Relaxed structures: I-42d ZnSiAs2(101) on P63/mmc WS2(0001)

2 cells of ZnSiAs2(101) on 8 of WS2(0001), with [010] along [1-100]; the film is strained by +3.4% and −1.9% in the plane and +0.0% along its normal. The learned potential PET-MAD placed the film on the substrate, for up to three pairs of terminations. DFT then relaxed up to 6 Å on each side of the interface, with the rest of the substrate held and the rest of the film rigid, and the same atoms of each slab alone.

The interface (40 As, 64 S, 20 Si, 32 W and 20 Zn atoms), relaxed in r2SCAN+rVV10:
176
Lattice="0 5.4861 0 -12.6696 0 0 0 0 64" pbc="T T F"
S -11.085 0.913 7.397
S -7.917 0.913 7.397
S -4.75 0.913 7.397
S -1.583 0.913 7.397
S -9.501 3.656 7.397
S -6.334 3.656 7.397
S -3.166 3.656 7.397
S 0.001 3.656 7.397
W -9.503 1.827 8.959
W -6.335 1.827 8.959
W -3.168 1.827 8.959
W 0 1.827 8.959
W -11.086 4.57 8.959
W -7.919 4.57 8.959
W -4.752 4.57 8.959
W -1.584 4.57 8.959
S -11.086 0.914 10.521
S -7.918 0.914 10.521
S -4.751 0.914 10.521
S -1.584 0.914 10.521
S -9.502 3.657 10.521
S -6.335 3.657 10.521
S -3.167 3.657 10.521
S 0 3.657 10.521
S -9.502 1.829 13.574
S -6.335 1.829 13.574
S -3.167 1.829 13.574
S 0 1.829 13.574
S -11.086 4.572 13.574
S -7.918 4.572 13.574
S -4.751 4.572 13.574
S -1.584 4.572 13.574
W -11.086 0.914 15.135
W -7.918 0.914 15.135
W -4.751 0.914 15.135
W -1.584 0.914 15.135
W -9.502 3.657 15.135
W -6.335 3.657 15.135
W -3.167 3.657 15.135
W 0 3.657 15.135
S -9.502 1.829 16.697
S -6.335 1.829 16.697
S -3.167 1.829 16.697
S 0 1.829 16.697
S -11.086 4.572 16.697
S -7.918 4.572 16.697
S -4.751 4.572 16.697
S -1.584 4.572 16.697
S -11.086 0.914 19.783
S -7.918 0.914 19.783
S -4.751 0.914 19.783
S -1.584 0.914 19.783
S -9.502 3.657 19.783
S -6.335 3.657 19.783
S -3.167 3.657 19.783
S 0 3.657 19.783
W -9.502 1.829 21.345
W -6.335 1.829 21.345
W -3.167 1.829 21.345
W 0 1.829 21.345
W -11.086 4.572 21.345
W -7.918 4.572 21.345
W -4.751 4.572 21.345
W -1.584 4.572 21.345
S -11.086 0.914 22.907
S -7.918 0.914 22.907
S -4.751 0.914 22.907
S -1.584 0.914 22.907
S -9.502 3.657 22.907
S -6.335 3.657 22.907
S -3.167 3.657 22.907
S 0 3.657 22.907
S -9.502 1.828 25.942
S -11.096 4.577 25.948
S -7.901 4.574 25.935
S -6.315 1.819 25.962
S -3.16 1.826 25.987
S -0.01 1.828 25.969
S -4.727 4.574 25.971
S -1.586 4.573 25.981
W -11.086 0.916 27.515
W -7.915 0.912 27.509
W -4.742 0.908 27.544
W -1.579 0.911 27.549
W -12.666 3.658 27.529
W -9.496 3.671 27.491
W -6.322 3.656 27.508
W -3.16 3.654 27.549
S -9.503 1.855 29.047
S -12.653 1.832 29.1
S -6.348 1.831 29.09
S -3.163 1.824 29.115
S -11.073 4.573 29.079
S -7.904 4.561 29.053
S -4.754 4.563 29.105
S -1.571 4.566 29.111
As -9.063 0.292 31.682
Zn -7.447 1.96 31.828
Zn -10.712 1.666 32.785
As -0.186 0.492 32.881
As -6.22 3.62 32.962
Si -8.216 4.782 33.6
As -3.861 0.717 33.865
Si -1.798 1.73 34.036
As -10.132 3.484 34.226
Si -5.677 2.079 34.718
Si -12.023 4.779 34.762
As -7.543 0.715 35.371
As -1.261 3.498 35.393
Zn -3.239 4.881 35.929
Zn -9.497 2.017 36.057
As -11.436 0.632 36.626
As -5.076 3.387 36.606
Zn -6.976 4.789 37.245
Zn -0.655 2.035 37.281
As -2.598 0.715 37.931
As -8.933 3.458 37.931
Si -4.488 2.06 38.487
Si -10.823 4.803 38.487
As -6.402 0.762 39.107
As -0.068 3.505 39.107
Si -8.307 2.063 39.733
Si -1.972 4.806 39.733
As -10.189 0.706 40.289
As -3.854 3.449 40.289
Zn -12.123 2.065 40.98
Zn -5.788 4.808 40.98
As -1.367 0.652 41.596
As -7.702 3.395 41.596
Zn -3.292 2.057 42.212
Zn -9.627 4.8 42.212
As -5.237 0.715 42.908
As -11.572 3.458 42.908
Si -7.127 2.06 43.464
Si -0.792 4.803 43.464
As -9.041 0.762 44.085
As -2.707 3.505 44.085
Si -10.945 2.063 44.71
Si -4.611 4.806 44.71
As -0.158 0.706 45.266
As -6.493 3.449 45.266
Zn -2.092 2.065 45.957
Zn -8.427 4.808 45.957
As -4.006 0.652 46.573
As -10.341 3.395 46.573
Zn -5.931 2.057 47.189
Zn -12.265 4.8 47.189
As -7.876 0.715 47.885
As -1.541 3.458 47.885
Si -9.766 2.06 48.441
Si -3.431 4.803 48.441
As -11.68 0.762 49.062
As -5.346 3.505 49.062
Si -0.915 2.063 49.687
Si -7.25 4.806 49.687
As -2.797 0.706 50.243
As -9.132 3.449 50.243
Zn -4.731 2.065 50.934
Zn -11.066 4.808 50.934
As -6.633 0.655 51.549
As -0.293 3.378 51.556
Zn -2.224 4.777 52.139
Zn -8.468 2.138 52.226
As -10.441 0.765 52.789
As -4.166 3.453 52.83
Si -12.359 2.039 53.433
Si -6.042 4.843 53.44
As -1.591 0.745 53.988
Si -9.91 4.487 54.157
As -7.854 3.463 54.279
Si -3.487 2.079 54.667
As -5.495 0.879 55.223
As -11.549 3.269 55.295
Zn -1.064 4.38 55.468
Zn -4.16 4.721 56.186
As -2.689 3.024 56.683

The strained slab of I-42d ZnSiAs2(101) alone (40 As, 20 Si and 20 Zn atoms), relaxed in r2SCAN+rVV10:
80
Lattice="0 5.4861 0 -12.6696 0 0 0 0 38.4" pbc="T T F"
As -9.023 0.255 6.599
Zn -7.549 1.962 7.075
Zn -10.643 1.607 7.837
As -0.16 0.492 8.014
As -6.223 3.612 8.062
Si -8.23 4.811 8.616
As -3.851 0.72 9.004
Si -1.779 1.72 9.173
As -10.112 3.471 9.289
Si -5.678 2.087 9.837
Si -12.005 4.758 9.87
As -7.552 0.704 10.442
As -1.25 3.494 10.519
Zn -9.481 2.03 11.148
Zn -3.234 4.871 11.053
As -11.408 0.618 11.728
As -5.077 3.386 11.728
Zn -6.981 4.796 12.342
Zn -0.633 2.017 12.392
As -2.583 0.706 13.04
As -8.918 3.449 13.04
Si -4.473 2.051 13.596
Si -10.808 4.794 13.596
As -6.387 0.753 14.217
As -0.052 3.496 14.217
Si -8.291 2.054 14.842
Si -1.957 4.797 14.842
As -10.174 0.697 15.399
As -3.839 3.44 15.399
Zn -12.108 2.056 16.09
Zn -5.773 4.799 16.09
As -1.352 0.643 16.706
As -7.687 3.386 16.706
Zn -3.277 2.048 17.322
Zn -9.611 4.791 17.322
As -5.222 0.706 18.017
As -11.557 3.449 18.017
Si -7.112 2.051 18.573
Si -0.777 4.794 18.573
As -9.026 0.753 19.194
As -2.692 3.496 19.194
Si -10.93 2.054 19.82
Si -4.596 4.797 19.82
As -0.143 0.697 20.376
As -6.478 3.44 20.376
Zn -2.077 2.056 21.067
Zn -8.412 4.799 21.067
As -3.991 0.643 21.683
As -10.326 3.386 21.683
Zn -5.916 2.048 22.299
Zn -12.25 4.791 22.299
As -7.861 0.706 22.994
As -1.526 3.449 22.994
Si -9.751 2.051 23.551
Si -3.416 4.794 23.551
As -11.665 0.753 24.171
As -5.33 3.496 24.171
Si -0.9 2.054 24.797
Si -7.235 4.797 24.797
As -2.782 0.697 25.353
As -9.117 3.44 25.353
Zn -4.716 2.056 26.044
Zn -11.051 4.799 26.044
As -6.618 0.646 26.658
As -0.278 3.369 26.665
Zn -2.209 4.768 27.249
Zn -8.453 2.129 27.335
As -10.426 0.755 27.899
As -4.151 3.443 27.94
Si -12.344 2.03 28.542
Si -6.027 4.834 28.549
As -1.576 0.735 29.097
Si -9.895 4.477 29.266
As -7.839 3.454 29.388
Si -3.472 2.07 29.777
As -5.48 0.87 30.333
As -11.534 3.26 30.405
Zn -1.049 4.371 30.578
Zn -4.145 4.712 31.296
As -2.674 3.015 31.792
